Relaxed crystal structures

FeCo3 (P-6m2), relaxed in OFR2:
{"group": "P-6m2", "cell": {"a": 2.461, "c": 8.15}, "sites": [["Fe", "1a", 0, 0, 0], ["Co", "2h", "1/3", "2/3", 0.2566], ["Co", "1b", 0, 0, 0.5]]}
